Relaxed structures: Ia-3 Dy2O3(110) on R-3 Ba2BiSbO6(10-14)

2 cells of Dy2O3(110) on 3 of Ba2BiSbO6(10-14), with [001] along [3-2-1-1]; the film is strained by −0.6% and −1.0% in the plane and +0.8% along its normal. The learned potential PET-MAD placed the film on the substrate, for up to three pairs of terminations. DFT then relaxed up to 6 Å on each side of the interface, with the rest of the substrate held and the rest of the film rigid, and the same atoms of each slab alone.

The interface (36 Ba, 18 Bi, 80 Dy, 228 O and 18 Sb atoms), relaxed in r2SCAN+rVV10:
380
Lattice="6.0659 8.5422 0 -12.1319 8.5422 0 0 0 50.4" pbc="T T F"
O -5.33 4.128 7.044
O 0.736 4.127 7.044
O -5.33 12.67 7.044
O -7.76 8.415 7.067
O -1.694 8.415 7.067
O 4.372 8.415 7.067
Bi -3.491 4.116 7.91
Bi 2.575 4.116 7.91
Bi -3.491 12.658 7.91
Ba -0.309 1.986 8.035
Ba -6.375 10.528 8.035
Ba -0.309 10.528 8.035
Ba -6.43 6.211 8.073
Ba -0.364 6.211 8.073
Ba -6.43 14.754 8.073
O -3.215 6.399 8.316
O 2.851 6.398 8.316
Sb -9.206 8.392 8.294
Sb -3.14 8.392 8.294
Sb 2.926 8.392 8.294
O -9.432 10.375 8.287
O -3.366 10.375 8.287
O 2.7 10.375 8.287
O -3.215 14.941 8.316
O -11.082 8.336 8.867
O -5.016 8.336 8.867
O 1.05 8.336 8.867
O -1.263 3.992 9.587
O -7.329 12.534 9.587
O -1.263 12.534 9.587
O -4.406 4.204 9.891
O 1.66 4.204 9.891
O -4.406 12.746 9.891
O -8.178 8.436 9.952
O -2.112 8.436 9.952
O 3.954 8.436 9.952
Sb -0.008 4.117 11.073
O -6.267 6.109 11.082
Ba -3.036 6.146 11.137
O -0.201 6.109 11.082
Ba 3.03 6.146 11.137
Bi -6.111 8.407 11.112
Bi -0.045 8.407 11.112
Ba -9.134 10.631 11.13
Ba -3.068 10.631 11.13
Ba 2.998 10.631 11.13
Sb -6.074 12.659 11.073
Sb -0.008 12.659 11.073
O -6.267 14.651 11.082
Ba -3.036 14.688 11.137
Bi -6.111 16.949 11.112
O 0.227 2.135 11.154
O -5.839 10.677 11.154
O 0.227 10.677 11.154
O -1.538 3.924 12.36
O -7.604 12.466 12.36
O -1.538 12.466 12.36
O -4.816 4.332 12.645
O 1.25 4.332 12.645
O -10.349 8.226 12.562
O -4.283 8.226 12.562
O 1.783 8.226 12.562
O -4.816 12.874 12.645
O -7.561 8.635 12.848
O -1.495 8.635 12.848
O 4.571 8.635 12.848
Ba 0 2.033 14.098
Bi -3.033 4.162 14.107
Ba -6.066 6.291 14.117
Ba 0 6.291 14.117
O -8.811 6.456 14.128
O -2.745 6.456 14.128
O 3.321 6.456 14.128
Sb -9.099 8.433 14.107
Sb -3.033 8.433 14.107
Sb 3.033 8.433 14.107
O -9.387 10.41 14.087
O -3.321 10.41 14.087
O 2.745 10.41 14.087
Ba -6.066 10.575 14.098
Ba 0 10.575 14.098
Bi -9.099 12.704 14.107
Bi -3.033 12.704 14.107
Ba -6.066 14.833 14.117
O -10.637 8.231 15.367
O -4.571 8.231 15.367
O 1.495 8.231 15.367
O -1.25 3.991 15.569
O -7.316 12.534 15.569
O -1.25 12.534 15.569
O -7.849 8.64 15.652
O -1.783 8.64 15.652
O 4.283 8.64 15.652
O -4.528 4.4 15.855
O 1.538 4.4 15.855
O -4.528 12.942 15.855
O 0.288 2.221 17.135
Sb 0 4.198 17.114
O -6.354 6.175 17.094
O -0.288 6.175 17.094
Ba -3.033 6.34 17.105
Ba 3.033 6.34 17.105
Bi -6.066 8.469 17.114
Bi 0 8.469 17.114
Ba -9.099 10.598 17.124
Ba -3.033 10.598 17.124
Ba 3.033 10.598 17.124
O -5.778 10.764 17.135
O 0.288 10.764 17.135
Sb -6.066 12.741 17.114
Sb 0 12.741 17.114
O -6.354 14.717 17.094
Ba -3.033 14.883 17.105
Bi -6.066 17.012 17.114
O -1.538 3.996 18.374
O -7.604 12.539 18.374
O -1.538 12.539 18.374
O -10.349 8.299 18.576
O -4.283 8.299 18.576
O 1.783 8.299 18.576
O -4.816 4.405 18.659
O 1.25 4.405 18.659
O -4.816 12.947 18.659
O -7.561 8.708 18.862
O -1.495 8.708 18.862
O 4.571 8.708 18.862
O -3.286 10.529 19.932
O 2.68 10.499 19.932
O -9.316 10.543 19.971
Ba 0.009 10.635 20.006
Bi -3.091 12.848 19.96
Ba 0.044 1.968 20.09
Ba -0.056 6.43 20.12
O -8.813 6.527 20.073
O -2.776 6.518 20.141
Sb -3.026 8.509 20.123
Ba -6.066 10.477 20.121
Bi -9.124 12.731 20.087
Bi -3.051 4.179 20.233
Ba -5.931 6.485 20.2
O 3.208 6.561 20.22
Sb -9.071 8.541 20.152
Sb 2.997 8.559 20.154
Ba -6.036 15.22 20.224
O 1.327 8.372 21.402
O -10.564 8.481 21.405
O -4.509 8.473 21.413
O -1.074 3.815 21.493
O -1.694 8.774 21.556
O -7.785 8.65 21.651
O 4.219 8.711 21.665
O -1.191 12.72 21.716
O -4.702 13.143 21.724
O -7.346 12.176 21.762
O -4.563 4.722 21.894
O 1.627 4.189 22.079
Ba -3.035 10.851 22.612
Ba -8.688 6.416 22.879
O 1.053 10.818 22.884
O -0.045 6.209 23.046
Ba 2.875 6.481 22.985
Sb -6.194 13.054 23.015
O -6.19 15.009 22.994
Sb -0.103 4.284 23.091
Sb 0.117 12.51 23.146
Bi 0.124 8.841 23.201
Ba -9.127 10.533 23.248
Ba -3.014 6.632 23.287
Ba 3.593 10.09 23.762
O -1.789 4.249 24.089
O -5.798 5.648 24.061
O -5.019 11.991 24.107
O 0.593 2.807 24.166
O -1.243 11.639 24.297
O 1.737 8.304 24.377
O -7.601 13.117 24.362
O -3.32 9.068 24.504
Bi -5.35 9.438 24.596
Bi -5.8 16.294 24.664
O -9.723 7.6 24.755
O 4.07 7.837 25.619
O -3.112 6.207 26.042
O -6.045 8.037 25.952
O -5.801 14.751 26.049
O -9.197 10.043 26.142
Dy -2.479 4.084 26.17
Dy -2.167 10.308 26.171
Dy -5.492 12.541 26.242
O -1.452 2.103 26.311
Dy 0.822 2.069 26.325
Dy -5.414 5.821 26.283
O -0.253 9.538 26.318
Dy 3.884 5.765 26.354
O -4.733 10.47 26.362
O -4.574 3.757 26.528
Dy -8.325 7.936 26.526
Dy 1.092 7.887 26.494
O 1.724 5.737 26.562
O -7.563 5.849 26.634
O -7.364 12.459 27.088
Dy 4.154 9.016 27.714
O -11.774 9.007 27.89
O -1.552 11.558 27.919
O -1.536 4.661 28.016
Dy -5.126 8.947 27.972
O -2.828 9.016 27.967
Dy 0.613 10.943 28.006
O 1.488 3.093 28.057
Dy -2.445 6.815 28.072
O 1.946 9.076 28.117
O -4.533 13.166 28.057
O -0.227 7.182 28.242
Dy -8.483 10.983 28.151
Dy -5.425 15.314 28.231
O -4.771 6.805 28.296
O 4.407 6.818 28.281
O -9.369 7.191 28.329
O -7.313 9.108 28.274
Dy 0.632 5.101 28.418
Dy -2.37 13.586 28.417
O -1.678 1.574 29.735
O -4.46 3.685 29.658
Dy -2.399 10.332 29.746
Dy 0.61 1.811 29.787
O -4.747 10.135 29.796
O -7.49 12.246 29.796
Dy -2.225 3.806 30.006
O -7.221 6.086 29.979
O 1.876 6.095 29.962
Dy 0.842 8.088 30.014
Dy -8.27 8.083 30.058
O -9.342 10.075 30.128
O -0.199 10.067 30.054
Dy -5.253 12.336 30.054
O -2.737 6.015 30.231
Dy -5.033 5.788 30.269
Dy 4.055 5.799 30.275
O -5.763 14.541 30.277
O 0.019 3.884 30.351
O -2.989 12.385 30.366
O -9.315 7.003 31.741
O -0.216 7.003 31.741
Dy -8.081 11.145 31.659
Dy 1.018 11.145 31.659
O 0.309 0.788 31.755
O -7.228 8.994 31.822
O 1.871 8.994 31.822
O -2.724 9.33 31.755
Dy 1.02 5.138 31.904
Dy -5.04 9.423 31.907
Dy 4.059 9.423 31.907
Dy -2.013 13.68 31.904
O -4.711 7.223 31.992
O 4.388 7.223 31.992
O -2.867 3.027 32.058
O -5.904 4.606 32.066
O 3.195 4.606 32.066
O -5.9 11.57 32.058
Dy -2.398 7.136 32.154
Dy -5.431 15.678 32.154
O 0.151 3.8 33.468
Dy -8.456 8.213 33.542
Dy 0.643 8.213 33.542
O -2.882 12.342 33.468
O -9.056 10.457 33.555
O 0.043 10.457 33.555
O -3.002 5.628 33.71
O -6.035 14.17 33.71
Dy 0.826 1.667 33.788
Dy -5.241 5.937 33.789
Dy 3.858 5.937 33.789
Dy -2.207 10.209 33.788
O -7.479 6.248 33.87
O 1.62 6.248 33.87
O -1.424 1.418 34.023
Dy -2.022 3.663 34.036
O -4.457 9.961 34.023
Dy -5.055 12.206 34.036
O -10.632 8.077 34.109
O -1.533 8.077 34.109
Dy 1.014 4.739 35.424
Dy -2.019 13.282 35.424
O -4.575 7.27 35.512
O 4.523 7.27 35.512
O -7.612 8.851 35.52
O 1.487 8.851 35.52
O -5.769 4.651 35.587
O -8.802 13.194 35.587
Dy -2.402 6.74 35.675
Dy -8.474 10.995 35.671
Dy 0.625 10.995 35.671
Dy -5.434 15.283 35.675
O 1.343 2.545 35.823
O -3.253 2.883 35.757
O -1.166 4.874 35.837
O -1.69 11.088 35.823
O -6.286 11.425 35.757
O -4.199 13.416 35.837
Dy -5.43 9.276 35.92
Dy 3.669 9.276 35.92
O -10.511 7.995 37.236
O -1.412 7.995 37.236
O -7.754 5.873 37.326
O 1.345 5.873 37.326
Dy -5.433 6.059 37.31
Dy 3.666 6.059 37.31
O -1.165 1.803 37.471
O -4.198 10.345 37.471
Dy -2.208 3.805 37.557
O -3.25 5.807 37.644
Dy -8.271 8.073 37.556
Dy 0.828 8.073 37.556
Dy -5.241 12.347 37.557
O -6.283 14.349 37.644
Dy 1.02 1.544 37.801
Dy -2.013 10.086 37.801
O -8.792 10.274 37.786
O 0.307 10.274 37.786
O -6.034 8.153 37.876
O 3.065 8.153 37.876
Dy -2.001 6.889 39.198
Dy -5.034 15.431 39.198
O -3.259 2.718 39.263
O -1.152 4.721 39.345
O -5.753 5.037 39.285
O 3.346 5.037 39.285
O -6.292 11.26 39.263
O -4.185 13.263 39.345
Dy 1.026 5.154 39.427
Dy -5.035 9.393 39.439
Dy 4.064 9.393 39.439
Dy -2.007 13.697 39.427
O 1.359 2.955 39.531
O -1.674 11.498 39.531
O 0.171 0.349 39.601
O -8.912 7.326 39.625
O 0.187 7.326 39.625
O -2.862 8.891 39.601
Dy -8.481 11.399 39.66
Dy 0.618 11.399 39.66
O -3.004 6.149 41.044
O -5.897 8.038 41.032
O 3.202 8.038 41.032
O -6.037 14.691 41.044
Dy -2.384 3.907 41.066
Dy -5.417 12.449 41.066
O -9.078 9.912 41.286
O 0.021 9.912 41.286
Dy 0.787 1.678 41.43
O -1.434 1.952 41.39
Dy -5.249 5.908 41.361
Dy 3.85 5.908 41.361
Dy -2.246 10.221 41.43
O -4.467 10.495 41.39
O -7.518 5.658 41.559
O 1.581 5.658 41.559
O -4.559 3.774 41.671
Dy -8.104 7.935 41.694
Dy 0.995 7.935 41.694
O -7.592 12.317 41.671
O -11.909 8.802 42.936
O -2.81 8.802 42.936
Dy -5.037 8.877 42.899
Dy 4.062 8.877 42.899
O -1.532 4.562 42.992
O -4.565 13.104 42.992
O 1.59 3.064 43.129
Dy -2.439 6.702 43.089
Dy -8.466 10.983 43.068
Dy 0.633 10.983 43.068
O -1.443 11.606 43.129
Dy -5.472 15.244 43.089
Dy 0.5 4.963 43.294
O -4.678 6.721 43.325
O 4.421 6.721 43.325
O -9.315 7.022 43.258
O -0.216 7.022 43.258
O -7.131 9.346 43.325
O 1.968 9.346 43.325
Dy -2.533 13.505 43.294

The strained slab of Ia-3 Dy2O3(110) alone (80 Dy and 120 O atoms), relaxed in r2SCAN+rVV10:
200
Lattice="6.0659 8.5422 0 -12.1319 8.5422 0 0 0 30.72" pbc="T T F"
O -5.912 8.016 6.704
O 3.187 8.016 6.704
O -2.951 6.146 6.771
O -5.984 14.688 6.771
Dy -2.45 4.021 6.884
O -9.233 9.672 6.932
O -0.134 9.672 6.932
Dy -5.483 12.563 6.884
O -1.304 2.141 6.98
O -4.336 10.683 6.981
Dy 0.855 1.713 7.121
Dy -5.229 5.994 7.081
Dy 3.87 5.993 7.081
Dy -2.178 10.254 7.121
O -7.423 5.706 7.287
O 1.675 5.706 7.287
Dy -7.998 7.918 7.273
Dy 1.101 7.918 7.273
O -4.471 3.817 7.353
O -7.504 12.359 7.353
Dy -5.048 9.084 8.43
Dy 4.05 9.084 8.429
O 0.288 0.428 8.712
O 1.489 2.987 8.68
O -1.56 4.592 8.724
O -2.745 8.97 8.713
O -1.544 11.529 8.679
O -4.593 13.135 8.724
Dy -2.388 6.755 8.825
Dy -8.458 10.983 8.76
Dy 0.641 10.983 8.759
Dy -5.421 15.297 8.825
O -4.703 6.861 8.997
O 4.396 6.861 8.997
O -9.306 7.145 8.973
O -0.207 7.145 8.973
O -7.225 9.126 8.968
O 1.874 9.126 8.968
Dy 0.654 5.04 9.087
Dy -2.379 13.582 9.087
O -4.457 3.71 10.395
O -7.49 12.252 10.395
O -1.694 1.602 10.473
Dy 0.617 1.797 10.509
O -4.727 10.144 10.473
Dy -2.416 10.339 10.509
Dy -2.217 3.796 10.742
O -7.22 6.072 10.651
O 1.879 6.072 10.651
Dy -8.263 8.081 10.735
Dy 0.836 8.081 10.735
Dy -5.25 12.339 10.742
O -9.315 10.075 10.795
O -0.216 10.075 10.795
Dy -5.035 5.811 10.967
Dy 4.064 5.811 10.967
O -2.727 6.005 10.952
O -5.76 14.548 10.952
O 0.04 3.867 11.051
O -2.993 12.409 11.051
O -9.315 7.001 12.441
O -0.216 7.001 12.441
Dy -8.08 11.143 12.359
Dy 1.019 11.143 12.359
O 0.309 0.785 12.455
O -7.227 8.992 12.521
O 1.872 8.992 12.521
O -2.724 9.328 12.455
Dy 1.02 5.136 12.603
Dy -5.04 9.421 12.607
Dy 4.059 9.421 12.607
Dy -2.012 13.678 12.603
O -4.71 7.221 12.691
O 4.389 7.221 12.691
O -2.866 3.025 12.758
O -5.904 4.604 12.766
O 3.195 4.604 12.766
O -5.899 11.568 12.758
Dy -2.397 7.133 12.854
Dy -5.43 15.676 12.854
O 0.152 3.798 14.168
Dy -8.456 8.211 14.241
Dy 0.643 8.211 14.241
O -2.881 12.34 14.168
O -9.055 10.455 14.255
O 0.044 10.455 14.255
O -3.002 5.626 14.41
O -6.035 14.168 14.41
Dy 0.827 1.665 14.488
Dy -5.24 5.935 14.489
Dy 3.859 5.935 14.489
Dy -2.206 10.207 14.488
O -7.478 6.246 14.57
O 1.621 6.246 14.57
O -1.423 1.416 14.722
Dy -2.022 3.661 14.736
O -4.456 9.959 14.722
Dy -5.055 12.204 14.736
O -10.631 8.075 14.809
O -1.532 8.075 14.809
Dy 1.014 4.737 16.124
Dy -2.019 13.28 16.124
O -4.575 7.268 16.212
O 4.524 7.268 16.212
O -7.612 8.848 16.22
O 1.487 8.848 16.22
O -5.769 4.649 16.286
O -8.801 13.192 16.286
Dy -2.401 6.738 16.374
Dy -8.473 10.993 16.371
Dy 0.626 10.993 16.371
Dy -5.434 15.28 16.374
O 1.343 2.543 16.523
O -3.252 2.881 16.456
O -1.165 4.872 16.536
O -1.69 11.086 16.523
O -6.285 11.423 16.456
O -4.198 13.414 16.536
Dy -5.43 9.274 16.62
Dy 3.669 9.274 16.62
O -10.511 7.993 17.935
O -1.412 7.993 17.935
O -7.753 5.871 18.025
O 1.345 5.871 18.025
Dy -5.433 6.057 18.01
Dy 3.666 6.057 18.01
O -1.165 1.801 18.171
O -4.198 10.343 18.171
Dy -2.208 3.803 18.257
O -3.25 5.805 18.343
Dy -8.271 8.071 18.256
Dy 0.828 8.071 18.256
Dy -5.241 12.345 18.257
O -6.283 14.347 18.343
Dy 1.02 1.542 18.501
Dy -2.013 10.084 18.501
O -8.791 10.272 18.485
O 0.308 10.272 18.485
O -6.033 8.151 18.576
O 3.065 8.151 18.576
Dy -2 6.887 19.898
Dy -5.033 15.429 19.898
O -3.259 2.716 19.963
O -1.152 4.719 20.044
O -5.753 5.035 19.985
O 3.346 5.035 19.985
O -6.292 11.258 19.963
O -4.185 13.261 20.044
Dy 1.026 5.152 20.127
Dy -5.034 9.391 20.139
Dy 4.065 9.391 20.139
Dy -2.007 13.694 20.127
O 1.359 2.953 20.231
O -1.674 11.495 20.231
O 0.171 0.346 20.301
O -8.911 7.324 20.325
O 0.187 7.324 20.325
O -2.862 8.889 20.301
Dy -8.481 11.397 20.359
Dy 0.618 11.397 20.359
O -3.003 6.147 21.744
O -5.897 8.036 21.731
O 3.202 8.036 21.731
O -6.036 14.689 21.744
Dy -2.383 3.905 21.765
Dy -5.416 12.447 21.765
O -9.078 9.91 21.986
O 0.021 9.91 21.986
Dy 0.787 1.676 22.13
O -1.434 1.95 22.09
Dy -5.248 5.906 22.061
Dy 3.851 5.906 22.061
Dy -2.245 10.218 22.13
O -4.467 10.492 22.09
O -7.518 5.655 22.258
O 1.581 5.655 22.258
O -4.558 3.772 22.37
Dy -8.104 7.933 22.393
Dy 0.995 7.933 22.393
O -7.591 12.315 22.37
O -11.908 8.8 23.635
O -2.809 8.8 23.635
Dy -5.036 8.875 23.598
Dy 4.063 8.875 23.598
O -1.532 4.56 23.692
O -4.565 13.102 23.692
O 1.591 3.062 23.829
Dy -2.438 6.7 23.789
Dy -8.466 10.981 23.767
Dy 0.633 10.981 23.767
O -1.442 11.604 23.829
Dy -5.471 15.242 23.789
Dy 0.501 4.961 23.993
O -4.678 6.719 24.024
O 4.421 6.719 24.024
O -9.315 7.02 23.957
O -0.216 7.02 23.957
O -7.131 9.344 24.025
O 1.968 9.344 24.025
Dy -2.532 13.503 23.993

The interface (36 Ba, 18 Bi, 80 Dy, 228 O and 18 Sb atoms), relaxed in r2SCAN+rVV10:
380
Lattice="6.0659 8.5422 0 -12.1319 8.5422 0 0 0 50.4" pbc="T T F"
O -0.67 4.119 6.987
O -10.437 8.339 7.031
O -4.371 8.339 7.031
O 1.695 8.339 7.031
O -6.736 12.661 6.987
O -0.67 12.661 6.987
Bi -2.518 4.129 7.829
Bi -8.584 12.672 7.829
Bi -2.519 12.672 7.829
Ba 0.396 2.036 8.07
Ba -5.742 6.268 8.072
Ba 0.323 6.268 8.072
Ba -5.67 10.578 8.07
Ba 0.396 10.578 8.07
Ba -5.742 14.81 8.072
Sb -8.976 8.389 8.245
Sb -2.91 8.389 8.245
Sb 3.156 8.389 8.245
O -8.7 6.407 8.252
O -2.634 6.407 8.252
O 3.432 6.407 8.252
O -8.939 10.387 8.261
O -2.873 10.387 8.261
O 3.193 10.387 8.261
O -7.116 8.485 8.862
O -1.05 8.485 8.862
O 5.016 8.485 8.862
O -1.553 4.008 9.747
O -7.619 12.55 9.747
O -1.553 12.55 9.747
O -4.676 4.275 9.755
O 1.39 4.275 9.755
O -4.676 12.817 9.755
O -10.033 8.314 9.882
O -3.967 8.314 9.882
O 2.099 8.314 9.882
O 0.227 2.156 11.12
Sb -0.019 4.146 11.098
O -6.31 6.135 11.139
Ba -3.019 6.1 11.102
O -0.244 6.135 11.139
Ba 3.047 6.1 11.102
Bi -5.977 8.407 11.129
Bi 0.089 8.407 11.129
Ba -9.091 10.616 11.1
Ba -3.025 10.616 11.1
Ba 3.041 10.616 11.1
O -5.839 10.699 11.12
O 0.227 10.699 11.12
Sb -6.085 12.688 11.098
Sb -0.019 12.688 11.098
Ba -3.019 14.642 11.102
O -6.31 14.678 11.139
Bi -5.977 16.949 11.129
O -1.538 3.924 12.382
O -7.604 12.466 12.382
O -1.538 12.466 12.382
O -10.349 8.226 12.585
O -4.283 8.226 12.585
O 1.783 8.226 12.585
O -4.816 4.332 12.668
O 1.25 4.332 12.668
O -4.816 12.874 12.668
O -7.561 8.635 12.87
O -1.495 8.635 12.87
O 4.571 8.635 12.87
Ba 0 2.033 14.12
Bi -3.033 4.162 14.13
Ba -6.066 6.291 14.139
Ba 0 6.291 14.139
Sb -9.099 8.433 14.13
Sb -3.033 8.433 14.13
Sb 3.033 8.433 14.13
O -9.387 10.41 14.109
O -3.321 10.41 14.109
O 2.745 10.41 14.109
Ba -6.066 10.575 14.12
Ba 0 10.575 14.12
Bi -9.099 12.704 14.13
Bi -3.033 12.704 14.13
Ba -6.066 14.833 14.139
O -8.811 6.456 14.15
O -2.745 6.456 14.15
O 3.321 6.456 14.15
O -10.637 8.231 15.389
O -4.571 8.231 15.389
O 1.495 8.231 15.389
O -1.25 3.991 15.592
O -7.316 12.534 15.592
O -1.25 12.534 15.592
O -7.849 8.64 15.675
O -1.783 8.64 15.675
O 4.283 8.64 15.675
O -4.528 4.4 15.877
O 1.538 4.4 15.877
O -4.528 12.942 15.877
Sb 0 4.198 17.137
O -6.354 6.175 17.116
O -0.288 6.175 17.116
Ba -3.033 6.34 17.128
Ba 3.033 6.34 17.128
Bi -6.066 8.469 17.137
Bi 0 8.469 17.137
Ba -9.099 10.598 17.146
Ba -3.033 10.598 17.146
Ba 3.033 10.598 17.146
Sb -6.066 12.741 17.137
Sb 0 12.741 17.137
O -6.354 14.717 17.116
Ba -3.033 14.883 17.128
Bi -6.066 17.012 17.137
O 0.288 2.221 17.157
O -5.778 10.764 17.157
O 0.288 10.764 17.157
O -1.538 3.996 18.396
O -7.604 12.539 18.396
O -1.538 12.539 18.396
O -10.349 8.299 18.599
O -4.283 8.299 18.599
O 1.783 8.299 18.599
O -4.816 4.405 18.682
O 1.25 4.405 18.682
O -4.816 12.947 18.682
O -7.561 8.708 18.884
O -1.495 8.708 18.884
O 4.571 8.708 18.884
O 3.311 6.452 19.938
Ba -0.036 6.385 20.03
O -8.857 6.453 19.984
O -2.685 6.48 19.964
Bi -9.067 12.708 19.975
Ba -6.066 6.512 20.11
O -9.32 10.47 20.068
Ba 0.033 10.561 20.148
Bi -3.031 12.823 20.115
Sb -2.973 8.435 20.182
Sb -9.099 8.457 20.157
Sb 3.041 8.471 20.152
Ba -6.047 10.361 20.238
O 2.741 10.448 20.197
Ba -6.04 15.071 20.161
Ba -0.08 1.982 20.264
Bi -3.037 4.268 20.264
O -3.205 10.43 20.255
O 1.507 8.139 21.367
O -4.364 8.28 21.541
O -10.565 8.393 21.47
O -7.222 12.631 21.547
O -7.793 8.509 21.618
O 4.336 8.478 21.632
O -1.455 8.623 21.602
O -4.8 4.936 21.689
O -1.401 3.782 21.822
O 1.294 4.184 21.848
O -1.446 12.836 21.936
O -4.633 13.469 21.928
Ba 3.026 6.171 22.631
O -1.008 6.17 22.946
Ba -9.262 10.582 22.86
O -6.274 10.604 23.005
Ba -2.752 10.587 23.04
O 0.113 10.831 23.01
Sb -5.906 12.528 23.02
Sb -5.883 4.214 23.109
Sb -0.082 4.465 23.197
Ba -8.992 6.605 23.256
Bi -0.112 8.144 23.261
Ba 3.055 10.37 23.364
Ba -3.579 6.915 23.724
O -0.447 2.845 24.138
O -7.165 13.458 24.127
O -4.244 4.196 24.17
O -6.717 5.563 24.234
O 1.259 5.323 24.372
O -1.708 8.711 24.441
O -4.567 12.24 24.396
O 3.269 7.901 24.575
Bi 5.3 7.518 24.652
Bi -6.338 9.229 24.669
O -8.511 9.238 24.78
O -4.113 9.116 25.629
O -0.064 0.371 26.001
O -2.981 2.213 26.111
O -6.401 10.709 26.112
Dy -3.602 4.349 26.248
Dy 2.133 6.625 26.224
O -9.038 6.889 26.212
O -4.642 6.322 26.34
Dy -6.695 12.922 26.278
Dy -0.686 2.595 26.363
Dy -6.925 6.34 26.385
O 0.221 7.398 26.379
Dy -3.921 11.168 26.411
O -7.437 15.004 26.403
O -1.513 4.649 26.628
Dy -9.907 8.999 26.57
Dy -1.108 9.057 26.576
O -1.764 11.201 26.626
O 1.476 2.552 26.673
O -4.818 13.029 27.109
Dy -4.187 7.92 27.772
O 1.525 5.38 27.982
O -6.453 7.928 27.958
O 2.797 7.927 28.027
Dy 5.089 7.988 28.025
O -4.566 3.748 28.079
Dy -0.635 6.006 28.082
Dy 2.416 10.13 28.13
O -7.631 12.312 28.11
O -1.52 13.848 28.112
O -1.979 7.868 28.185
Dy -3.69 14.492 28.199
O -10.92 7.829 28.322
O 0.2 9.762 28.307
O -4.443 10.115 28.331
Dy -6.745 10.158 28.291
O -1.324 1.586 28.36
O -8.866 9.742 28.379
Dy 2.338 3.351 28.471
Dy -0.664 11.845 28.479
O -1.636 4.713 29.725
Dy -6.712 6.584 29.846
Dy 2.373 6.606 29.805
O -4.42 6.822 29.788
O -4.672 13.226 29.846
O 4.719 6.802 29.851
O 1.124 2.31 30.033
O -1.908 10.843 30.02
Dy -3.872 4.589 30.069
O 0.173 6.875 30.121
Dy -9.964 8.853 30.111
Dy -0.872 8.854 30.081
Dy -6.91 13.141 30.108
O -8.893 6.861 30.179
O -3.36 2.383 30.29
Dy -1.064 2.607 30.331
O -6.4 10.937 30.334
Dy -4.086 11.135 30.332
O -6.118 4.513 30.412
O 2.961 4.549 30.422
Dy -1.05 5.792 31.717
Dy -4.082 14.334 31.717
O -6.406 7.607 31.813
O 2.693 7.607 31.813
O -8.914 9.934 31.799
O 0.185 9.934 31.799
O -11.002 7.942 31.879
O -1.903 7.942 31.879
O -1.387 1.171 32.049
Dy 1.982 3.257 31.962
Dy -4.09 7.514 31.965
Dy 5.009 7.514 31.965
O -4.42 9.714 32.049
Dy -1.051 11.799 31.962
O -0.193 3.788 32.124
O -3.231 5.367 32.116
O -3.226 12.331 32.124
O -6.264 13.909 32.116
Dy -6.733 9.801 32.212
Dy 2.366 9.801 32.212
O -6.249 4.594 33.526
O 2.85 4.594 33.526
O -9.174 6.479 33.613
O -0.075 6.479 33.613
Dy -9.773 8.724 33.6
Dy -0.674 8.724 33.6
Dy -0.856 2.457 33.847
O -3.095 2.767 33.768
Dy -6.924 6.728 33.846
Dy 2.175 6.728 33.846
Dy -3.89 10.999 33.847
O -6.128 11.309 33.768
O 1.381 2.146 33.928
O -1.652 10.688 33.928
Dy -4.075 4.731 34.094
O -4.674 6.976 34.08
O 4.425 6.976 34.08
Dy -7.108 13.273 34.094
O -7.597 8.86 34.167
O 1.501 8.86 34.167
Dy 1.988 3.655 35.482
Dy -1.045 12.197 35.482
O -1.522 1.125 35.57
O -0.328 3.743 35.645
O -10.617 8.086 35.578
O -1.518 8.086 35.578
O -4.555 9.667 35.57
O -3.361 12.285 35.645
Dy -0.657 5.941 35.729
Dy -6.729 10.197 35.732
Dy 2.37 10.197 35.732
Dy -3.689 14.484 35.729
O -2.845 5.512 35.815
O -5.878 14.054 35.815
O -4.931 3.52 35.895
O -7.44 5.849 35.881
O 1.659 5.849 35.881
O -7.964 12.063 35.895
Dy -3.7 7.661 35.978
Dy 5.399 7.661 35.978
O -7.718 8.942 37.293
O 1.381 8.942 37.293
Dy -0.664 2.336 37.368
O 1.657 2.522 37.384
Dy -3.697 10.878 37.368
O -1.376 11.064 37.384
O -4.932 6.592 37.529
O 4.167 6.592 37.529
Dy -3.889 4.59 37.615
Dy -9.958 8.864 37.614
Dy -0.859 8.864 37.614
Dy -6.922 13.132 37.615
O -2.847 2.588 37.702
O -5.88 11.13 37.702
O -9.437 6.663 37.844
O -0.338 6.663 37.844
O -0.063 0.242 37.934
Dy -7.117 6.85 37.859
Dy 1.982 6.85 37.859
O -3.096 8.784 37.934
O -0.344 3.357 39.343
O -2.838 5.677 39.321
Dy -7.13 10.048 39.256
Dy 1.969 10.048 39.256
O -3.377 11.899 39.343
O -5.871 14.219 39.321
O -4.945 3.674 39.403
O -7.978 12.216 39.403
Dy 1.976 3.24 39.485
Dy -4.096 7.544 39.497
Dy 5.003 7.544 39.497
Dy -1.057 11.782 39.485
O -7.456 5.439 39.589
O 1.643 5.439 39.589
Dy -0.649 5.538 39.717
O -6.268 8.046 39.659
O 2.831 8.046 39.659
O -9.317 9.611 39.683
O -0.218 9.611 39.683
Dy -3.682 14.08 39.717
O -0.2 0.357 41.09
O -3.094 2.245 41.102
Dy -3.713 4.487 41.124
O -3.233 8.899 41.09
O -6.127 10.788 41.102
Dy -6.746 13.03 41.124
O -9.151 7.025 41.344
O -0.052 7.025 41.344
Dy -0.849 2.487 41.419
O -4.663 6.442 41.448
O 4.436 6.442 41.448
Dy -3.882 11.029 41.419
Dy -6.884 6.716 41.488
Dy 2.215 6.716 41.488
O 1.421 2.737 41.617
O -1.612 11.279 41.617
O -1.539 4.62 41.729
O -4.572 13.162 41.729
Dy -10.125 9.001 41.751
Dy -1.026 9.001 41.751
O -4.565 3.833 43.05
O -6.321 8.135 42.993
Dy -4.094 8.06 42.956
O 2.778 8.135 42.993
Dy 5.005 8.06 42.956
O -7.598 12.375 43.05
Dy -0.664 5.954 43.125
Dy -6.692 10.235 43.147
Dy 2.407 10.235 43.147
Dy -3.697 14.496 43.125
O 1.411 5.33 43.187
O -1.622 13.873 43.187
O -8.914 9.915 43.316
O 0.185 9.915 43.316
O -1.419 1.673 43.383
O -1.999 7.591 43.383
O -4.452 10.216 43.383
Dy -9.63 11.974 43.352
Dy -0.532 11.974 43.352
O -5.032 16.133 43.383
